Relaxed structures: Ni(001) on WO3(−101) (monoclinic tungsten trioxide structure)

The metal film is strained to fit the substrate, and the learned potential PET-MAD placed it. DFT then relaxed the substrate's upper half and the film's two nearest planes, with the rest of the film rigid.

The substrate's slab alone (48 O and 16 W atoms), relaxed in r2SCAN+rVV10:
64
Lattice="0 7.4324 0 -7.6194 0 0 0 0 34.0015" pbc="T T F"
O -3.549 0.102 5.5
O -3.116 3.643 5.501
W -3.421 0.087 7.182
W -3.199 3.783 7.18
O -3.081 5.615 7.352
O -3.531 1.896 7.521
O -1.636 0.184 7.977
O -1.534 3.516 8.002
O -4.948 3.947 8.006
O -5.064 7.19 8.013
O -5.478 1.789 9.605
O -7.039 3.962 9.605
O -7.199 7.053 9.626
O -1.716 5.498 9.701
W -5.035 3.512 9.832
W -1.616 7.284 9.821
W -1.115 3.585 9.886
W -5.47 7.227 9.907
O -3.351 0.192 10.033
O -1.067 1.796 10.076
O -3.28 3.38 10.058
O -4.997 5.517 10.19
O -5.512 0.277 11.705
O -5.533 3.433 11.713
O -1.157 3.978 11.703
O -1.172 7.16 11.707
O -3.254 0.377 13.228
O -3.35 3.509 13.229
O -5.001 5.64 13.18
O -1.046 1.931 13.272
W -1.131 0.159 13.502
W -5.446 3.93 13.497
W -4.968 0.213 13.574
W -1.663 3.876 13.569
O -7.166 4.096 13.809
O -1.752 5.65 13.773
O -7.058 7.221 13.811
O -5.42 1.925 13.861
O -1.62 0.268 15.371
O -1.612 3.466 15.371
O -4.921 3.996 15.366
O -4.892 7.166 15.366
O -5.448 1.894 16.904
O -1.722 5.543 17.004
O -7.135 7.174 17.036
O -7.065 3.964 17.062
W -5.407 0.121 17.21
W -4.915 3.831 17.22
W -1.675 7.332 17.194
W -1.18 3.602 17.253
O -1.087 1.817 17.376
O -3.368 0.297 17.459
O -3.216 3.421 17.455
O -4.9 5.605 17.472
O -5.451 0.237 19.077
O -5.351 3.49 19.071
O -1.164 3.907 19.11
O -1.263 7.245 19.078
O -6.875 5.599 19.564
O -7.318 1.88 19.704
W -7.208 0.024 19.894
W -7.011 3.762 19.9
O -6.901 3.788 21.583
O -7.307 7.36 21.574

The substrate's slab alone (48 O and 16 W atoms), relaxed in r2SCAN+rVV10:
64
Lattice="0 7.4324 0 -7.6194 0 0 0 0 34.0015" pbc="T T F"
O -3.549 0.102 5.5
O -3.116 3.643 5.501
W -3.421 0.087 7.182
W -3.199 3.783 7.18
O -3.081 5.615 7.352
O -3.531 1.896 7.521
O -1.636 0.184 7.977
O -1.534 3.516 8.002
O -4.948 3.947 8.006
O -5.064 7.19 8.013
O -5.478 1.789 9.605
O -7.039 3.962 9.605
O -7.199 7.053 9.626
O -1.716 5.498 9.701
W -5.035 3.512 9.832
W -1.616 7.284 9.821
W -1.115 3.585 9.886
W -5.47 7.227 9.907
O -3.351 0.192 10.033
O -1.067 1.796 10.076
O -3.28 3.38 10.058
O -4.997 5.517 10.19
O -5.512 0.277 11.705
O -5.533 3.433 11.713
O -1.157 3.978 11.703
O -1.172 7.16 11.707
O -3.254 0.377 13.228
O -3.35 3.509 13.229
O -5.001 5.64 13.18
O -1.046 1.931 13.272
W -1.131 0.159 13.502
W -5.446 3.93 13.497
W -4.968 0.213 13.574
W -1.663 3.876 13.569
O -7.166 4.099 13.807
O -1.753 5.649 13.765
O -7.056 7.221 13.807
O -5.424 1.924 13.858
O -1.62 0.246 15.372
O -1.612 3.457 15.368
O -4.917 3.981 15.368
O -4.887 7.159 15.361
O -5.429 1.796 16.89
O -1.736 5.507 17.011
O -7.13 7.08 17.026
O -7.063 3.913 17.05
W -4.946 3.501 17.169
W -5.374 7.218 17.242
W -1.675 7.294 17.193
W -1.178 3.562 17.253
O -1.07 1.778 17.365
O -3.216 3.321 17.441
O -3.371 0.252 17.462
O -4.922 5.501 17.462
O -5.455 0.223 19.069
O -5.348 3.477 19.061
O -1.163 3.893 19.1
O -1.256 7.236 19.073
O -6.886 5.61 19.554
O -7.324 1.896 19.709
W -7.205 0.066 19.891
W -6.997 3.8 19.889
O -6.876 3.81 21.57
O -7.282 7.368 21.571

The strained film alone (36 Ni atoms), relaxed in r2SCAN+rVV10:
36
Lattice="0 7.4324 0 -7.6194 0 0 0 0 34.0015" pbc="T T F"
Ni -7.295 1.451 23.958
Ni -4.755 1.451 23.958
Ni -2.215 1.451 23.958
Ni -7.295 3.928 23.958
Ni -4.755 3.928 23.958
Ni -2.215 3.928 23.958
Ni -7.295 6.406 23.958
Ni -4.755 6.406 23.958
Ni -2.215 6.406 23.958
Ni -6.025 0.212 25.575
Ni -3.485 0.212 25.575
Ni -0.946 0.212 25.575
Ni -6.025 2.689 25.575
Ni -3.485 2.689 25.575
Ni -0.946 2.689 25.575
Ni -6.025 5.167 25.575
Ni -3.485 5.167 25.575
Ni -0.946 5.167 25.575
Ni -7.296 1.449 27.297
Ni -4.757 1.449 27.297
Ni -2.217 1.449 27.297
Ni -7.296 3.927 27.297
Ni -4.757 3.927 27.297
Ni -2.217 3.927 27.297
Ni -7.296 6.404 27.297
Ni -4.757 6.404 27.297
Ni -2.217 6.404 27.297
Ni -6.027 0.21 29.03
Ni -3.487 0.21 29.03
Ni -0.947 0.21 29.03
Ni -6.027 2.688 29.03
Ni -3.487 2.688 29.03
Ni -0.947 2.688 29.03
Ni -6.027 5.165 29.03
Ni -3.487 5.165 29.03
Ni -0.947 5.165 29.03
